Relaxed structures from a DFT study of these cases, among others:
- the reaction AlH2* + F* + H2(g) → AlH3* + HF(g) at a top Al atom (originally bonded to 5 F) on amorphous AlF3
- the reaction AlH3* → Al vacancy + AlH3(g) at a top Al atom (originally bonded to 5 F) on amorphous AlF3
- the reaction Al* + 3 F* → Al vacancy + AlF3(g) at a top Al atom (originally bonded to 5 F) on amorphous AlF3
- the reaction Al* + 3 F* + 3 H2(g) → Al vacancy + AlH3(g) + 3 HF(g) at a top Al atom (originally bonded to 5 F) on amorphous AlF3
- gaseous AlH3
- the reaction AlH2* + F* + SiH4(g) → AlH3* + SiH3F(g) at a top Al atom (originally bonded to 5 F) on amorphous AlF3
- the reaction Al* + 3 F* + 3 SiH4(g) → Al vacancy + AlH3(g) + 3 SiH3F(g) at a top Al atom (originally bonded to 5 F) on amorphous AlF3
- a top Al atom (originally bonded to 5 F) carrying 2 H (the surface has 2 F fewer) on amorphous AlF3

They can include metastable forms and reference structures, such as a clean host or a free molecule. Learned potentials proposed many of the starting structures, and made any amorphous part.

A slab (Al26F75H3), relaxed in r2SCAN+rVV10 with the first 46 atoms held:
104
Lattice="11.8 0 0 0 11.8 0 0 0 30" pbc="T T F"
F 4.232 4.825 6
F 7.532 1.779 6.13
F 10.342 5.325 6.443
F 2.016 9.974 6.829
F 7.903 9.888 6.899
Al 4.697 4.267 7.444
F 6.122 3.341 7.53
Al 11.364 5.458 7.707
F 3.71 11.646 7.723
Al 7.35 1.844 7.753
F 1.009 4.67 7.779
F 11.747 7.155 7.963
F 8.115 0.281 8.149
F 3.412 3.431 8.271
Al 2.283 10.611 8.316
F 5.844 1.202 8.478
F 8.47 3.032 8.482
Al 7.776 10.323 8.475
F 5.192 5.487 8.572
F 8.336 5.902 8.649
F 10.634 9.55 8.709
F 6.002 10.549 8.81
F 1.229 0.101 8.916
F 10.462 4.67 9.047
F 7.917 8.578 9.028
F 1.334 9.37 9.172
Al 4.735 11.797 9.189
F 10.519 0.716 9.45
Al 11.653 8.364 9.37
F 3.644 1.397 9.634
Al 8.75 4.389 9.651
F 3.485 10.546 9.693
F 10.215 7.314 9.765
F 1.349 2.265 10.023
F 6.98 4.283 10.031
F 1.316 7.132 9.981
Al 8.42 7.184 9.966
Al 3.026 3.008 10.056
Al 0.193 0.911 10.197
F 8.186 10.702 10.195
F 4.612 3.821 10.345
F 2.213 4.594 10.252
F 6.625 6.798 10.317
F 7.722 1.379 10.414
Al 5.566 5.362 10.387
F 4.015 6.357 10.532
F 5.322 0.178 10.879
F 8.835 5.689 10.894
F 9.302 3.35 11.001
Al 2.305 6.219 11.122
F 11.465 8.993 11.11
F 0.527 11.392 11.333
Al 8.427 0.208 11.388
F 8.616 8.212 11.443
F 11.202 1.858 11.516
F 3.241 2.469 11.796
F 0.761 5.859 11.921
F 9.895 11.092 11.88
F 5.314 9.755 12.056
F 5.826 5.046 12.16
F 2.49 7.559 12.308
F 3.094 5.126 12.432
Al 11.402 10.175 12.438
F 7.109 11.572 12.494
F 3.438 11.678 12.55
F 8.937 1.441 12.607
Al 10.055 2.811 12.569
F 11.146 4.177 12.558
F 5.288 7.34 12.649
Al 5.287 11.472 12.601
F 10.242 6.687 12.714
F 7.632 6.544 12.909
F 1.353 1.747 13.047
F 1.117 9.483 13.078
Al 8.888 7.83 13.18
Al 3.156 1.526 13.322
F 4.98 1.292 13.428
Al 11.603 5.698 13.401
F 10.165 9.133 13.362
F 7.425 8.918 13.541
Al 5.531 8.843 13.622
F 8.996 3.868 13.663
Al 6.081 6.052 13.656
F 11.608 11.412 13.798
F 10.922 2.116 14.009
F 0.522 7.191 14.019
Al 2.064 8.201 14.024
F 3.772 8.865 13.969
Al 2.984 4.913 14.124
F 1.232 4.712 14.209
F 5.52 10.584 14.195
F 3.224 3.146 14.253
F 4.72 5.14 14.415
Al 0.522 1.064 14.488
F 2.396 0.714 14.733
F 7.148 5.139 14.749
H 10.681 5.328 14.717
F 2.812 6.568 14.673
H 8.977 6.978 14.738
F 5.902 7.495 14.825
Al 8.968 5.171 14.965
F 1.755 8.879 15.511
F 0.288 1.245 16.1
H 9.055 4.7 16.452

A slab (Al26F75H3), relaxed in r2SCAN+rVV10 with the first 46 atoms held:
104
Lattice="11.8 0 0 0 11.8 0 0 0 30" pbc="T T F"
F 4.232 4.825 6
F 7.532 1.779 6.13
F 10.342 5.325 6.443
F 2.016 9.974 6.829
F 7.903 9.888 6.899
Al 4.697 4.267 7.444
F 6.122 3.341 7.53
Al 11.364 5.458 7.707
F 3.71 11.646 7.723
Al 7.35 1.844 7.753
F 1.009 4.67 7.779
F 11.747 7.155 7.963
F 8.115 0.281 8.149
F 3.412 3.431 8.271
Al 2.283 10.611 8.316
F 5.844 1.202 8.478
F 8.47 3.032 8.482
Al 7.776 10.323 8.475
F 5.192 5.487 8.572
F 8.336 5.902 8.649
F 10.634 9.55 8.709
F 6.002 10.549 8.81
F 1.229 0.101 8.916
F 10.462 4.67 9.047
F 7.917 8.578 9.028
F 1.334 9.37 9.172
Al 4.735 11.797 9.189
F 10.519 0.716 9.45
Al 11.653 8.364 9.37
F 3.644 1.397 9.634
Al 8.75 4.389 9.651
F 3.485 10.546 9.693
F 10.215 7.314 9.765
F 1.349 2.265 10.023
F 6.98 4.283 10.031
F 1.316 7.132 9.981
Al 8.42 7.184 9.966
Al 3.026 3.008 10.056
Al 0.193 0.911 10.197
F 8.186 10.702 10.195
F 4.612 3.821 10.345
F 2.213 4.594 10.252
F 6.625 6.798 10.317
F 7.722 1.379 10.414
Al 5.566 5.362 10.387
F 4.015 6.357 10.532
F 5.319 0.172 10.881
F 8.841 5.69 10.892
F 9.3 3.345 10.995
Al 2.303 6.217 11.126
F 11.465 8.997 11.112
F 0.533 11.395 11.336
Al 8.423 0.207 11.389
F 8.626 8.231 11.429
F 11.199 1.858 11.518
F 3.242 2.466 11.796
F 0.758 5.858 11.93
F 9.898 11.096 11.877
F 5.306 9.744 12.059
F 5.838 5.042 12.156
F 2.486 7.556 12.314
F 3.099 5.125 12.434
Al 11.407 10.182 12.438
F 7.105 11.566 12.492
F 3.432 11.675 12.549
F 8.931 1.438 12.608
Al 10.043 2.812 12.564
F 11.129 4.181 12.563
Al 5.282 11.461 12.602
F 10.237 6.698 12.735
F 5.303 7.323 12.664
F 7.657 6.554 12.885
F 1.35 1.765 13.051
F 1.111 9.478 13.088
Al 8.886 7.865 13.164
Al 3.155 1.524 13.322
F 4.977 1.283 13.429
Al 11.598 5.693 13.415
F 10.163 9.148 13.365
F 7.428 8.931 13.526
F 8.947 3.872 13.634
Al 5.534 8.83 13.626
Al 6.127 6.033 13.667
F 11.609 11.422 13.796
F 10.907 2.123 14.009
F 0.521 7.181 14.037
Al 2.065 8.194 14.032
F 3.775 8.852 13.976
Al 2.998 4.911 14.127
F 1.238 4.71 14.211
F 5.518 10.575 14.196
F 3.232 3.144 14.255
F 4.742 5.131 14.425
Al 0.516 1.077 14.487
F 2.388 0.712 14.729
H 7.151 5.166 14.675
H 10.641 5.293 14.716
F 2.821 6.561 14.679
F 8.95 7.029 14.801
F 5.932 7.495 14.833
Al 8.906 5.172 14.936
F 1.759 8.873 15.519
F 0.286 1.269 16.098
H 8.894 4.649 16.407

A slab (Al26F75H3), relaxed in r2SCAN+rVV10 with the first 46 atoms held:
104
Lattice="11.8 0 0 0 11.8 0 0 0 30" pbc="T T F"
F 4.232 4.825 6
F 7.532 1.779 6.13
F 10.342 5.325 6.443
F 2.016 9.974 6.829
F 7.903 9.888 6.899
Al 4.697 4.267 7.444
F 6.122 3.341 7.53
Al 11.364 5.458 7.707
F 3.71 11.646 7.723
Al 7.35 1.844 7.753
F 1.009 4.67 7.779
F 11.747 7.155 7.963
F 8.115 0.281 8.149
F 3.412 3.431 8.271
Al 2.283 10.611 8.316
F 5.844 1.202 8.478
F 8.47 3.032 8.482
Al 7.776 10.323 8.475
F 5.192 5.487 8.572
F 8.336 5.902 8.649
F 10.634 9.55 8.709
F 6.002 10.549 8.81
F 1.229 0.101 8.916
F 10.462 4.67 9.047
F 7.917 8.578 9.028
F 1.334 9.37 9.172
Al 4.735 11.797 9.189
F 10.519 0.716 9.45
Al 11.653 8.364 9.37
F 3.644 1.397 9.634
Al 8.75 4.389 9.651
F 3.485 10.546 9.693
F 10.215 7.314 9.765
F 1.349 2.265 10.023
F 6.98 4.283 10.031
F 1.316 7.132 9.981
Al 8.42 7.184 9.966
Al 3.026 3.008 10.056
Al 0.193 0.911 10.197
F 8.186 10.702 10.195
F 4.612 3.821 10.345
F 2.213 4.594 10.252
F 6.625 6.798 10.317
F 7.722 1.379 10.414
Al 5.566 5.362 10.387
F 4.015 6.357 10.532
F 5.318 0.173 10.881
F 8.844 5.689 10.891
F 9.296 3.35 11.003
Al 2.307 6.218 11.121
F 11.466 8.993 11.112
F 0.523 11.395 11.337
Al 8.421 0.206 11.39
F 8.635 8.214 11.441
F 11.194 1.866 11.518
F 3.238 2.466 11.796
F 0.758 5.849 11.913
F 9.89 11.09 11.885
F 5.305 9.745 12.057
F 5.821 5.038 12.153
F 2.484 7.556 12.309
F 3.099 5.126 12.432
Al 11.398 10.174 12.442
F 7.102 11.566 12.493
F 3.43 11.674 12.547
F 8.925 1.438 12.611
Al 10.032 2.815 12.575
F 11.119 4.186 12.587
Al 5.28 11.462 12.602
F 5.284 7.325 12.66
F 10.238 6.665 12.766
F 7.631 6.547 12.865
F 1.345 1.762 13.052
F 1.112 9.481 13.085
Al 8.877 7.827 13.182
Al 3.15 1.522 13.322
F 4.973 1.283 13.43
Al 11.631 5.693 13.406
F 10.162 9.125 13.366
F 7.42 8.919 13.528
Al 5.532 8.831 13.623
F 8.93 3.872 13.654
Al 6.107 6.034 13.657
F 11.602 11.415 13.799
F 10.901 2.118 14.012
F 0.533 7.184 14.021
Al 2.069 8.2 14.027
F 3.772 8.86 13.973
Al 3.001 4.91 14.124
F 1.244 4.713 14.195
F 5.517 10.576 14.195
F 3.225 3.142 14.254
F 4.734 5.126 14.428
Al 0.511 1.071 14.487
F 2.384 0.708 14.727
H 7.1 5.153 14.652
F 2.822 6.563 14.674
H 8.884 6.978 14.744
F 10.643 5.299 14.823
F 5.919 7.492 14.83
Al 8.827 5.169 14.967
F 1.757 8.871 15.517
F 0.283 1.262 16.098
H 8.71 4.677 16.445

A slab (Al26F75H3), relaxed in r2SCAN+rVV10 with the first 46 atoms held:
104
Lattice="11.8 0 0 0 11.8 0 0 0 30" pbc="T T F"
F 4.232 4.825 6
F 7.532 1.779 6.13
F 10.342 5.325 6.443
F 2.016 9.974 6.829
F 7.903 9.888 6.899
Al 4.697 4.267 7.444
F 6.122 3.341 7.53
Al 11.364 5.458 7.707
F 3.71 11.646 7.723
Al 7.35 1.844 7.753
F 1.009 4.67 7.779
F 11.747 7.155 7.963
F 8.115 0.281 8.149
F 3.412 3.431 8.271
Al 2.283 10.611 8.316
F 5.844 1.202 8.478
F 8.47 3.032 8.482
Al 7.776 10.323 8.475
F 5.192 5.487 8.572
F 8.336 5.902 8.649
F 10.634 9.55 8.709
F 6.002 10.549 8.81
F 1.229 0.101 8.916
F 10.462 4.67 9.047
F 7.917 8.578 9.028
F 1.334 9.37 9.172
Al 4.735 11.797 9.189
F 10.519 0.716 9.45
Al 11.653 8.364 9.37
F 3.644 1.397 9.634
Al 8.75 4.389 9.651
F 3.485 10.546 9.693
F 10.215 7.314 9.765
F 1.349 2.265 10.023
F 6.98 4.283 10.031
F 1.316 7.132 9.981
Al 8.42 7.184 9.966
Al 3.026 3.008 10.056
Al 0.193 0.911 10.197
F 8.186 10.702 10.195
F 4.612 3.821 10.345
F 2.213 4.594 10.252
F 6.625 6.798 10.317
F 7.722 1.379 10.414
Al 5.566 5.362 10.387
F 4.015 6.357 10.532
F 5.318 0.17 10.882
F 8.846 5.69 10.891
F 9.291 3.349 11.005
Al 2.307 6.218 11.122
F 11.464 8.994 11.113
F 0.523 11.394 11.337
Al 8.42 0.206 11.391
F 8.64 8.222 11.436
F 11.192 1.865 11.519
F 3.239 2.465 11.796
F 0.757 5.848 11.914
F 9.889 11.091 11.889
F 5.825 5.035 12.15
F 5.306 9.74 12.057
F 2.484 7.554 12.311
F 3.104 5.126 12.429
Al 11.399 10.174 12.444
F 7.102 11.563 12.493
F 3.43 11.671 12.547
F 8.92 1.44 12.618
Al 10.032 2.815 12.58
F 11.107 4.191 12.581
Al 5.28 11.457 12.602
F 5.285 7.32 12.66
F 10.236 6.667 12.775
F 7.633 6.559 12.858
F 1.347 1.758 13.052
F 1.11 9.477 13.088
Al 8.877 7.84 13.176
Al 3.152 1.52 13.321
F 4.975 1.278 13.428
Al 11.631 5.689 13.408
F 10.16 9.127 13.371
F 7.425 8.924 13.527
Al 5.535 8.824 13.623
H 8.974 3.883 13.661
Al 6.119 6.027 13.652
F 11.603 11.415 13.8
F 10.906 2.119 14.014
F 0.534 7.179 14.027
Al 2.071 8.195 14.03
F 3.776 8.853 13.975
Al 3.008 4.907 14.122
F 1.252 4.706 14.184
F 5.518 10.57 14.194
F 3.233 3.139 14.252
F 4.742 5.124 14.425
Al 0.515 1.069 14.489
H 7.127 5.106 14.604
F 2.387 0.708 14.729
F 2.826 6.558 14.675
F 10.665 5.262 14.829
F 8.886 6.983 14.805
F 5.931 7.482 14.825
Al 8.852 5.112 14.974
F 1.76 8.868 15.518
F 0.285 1.255 16.101
H 8.708 4.586 16.437
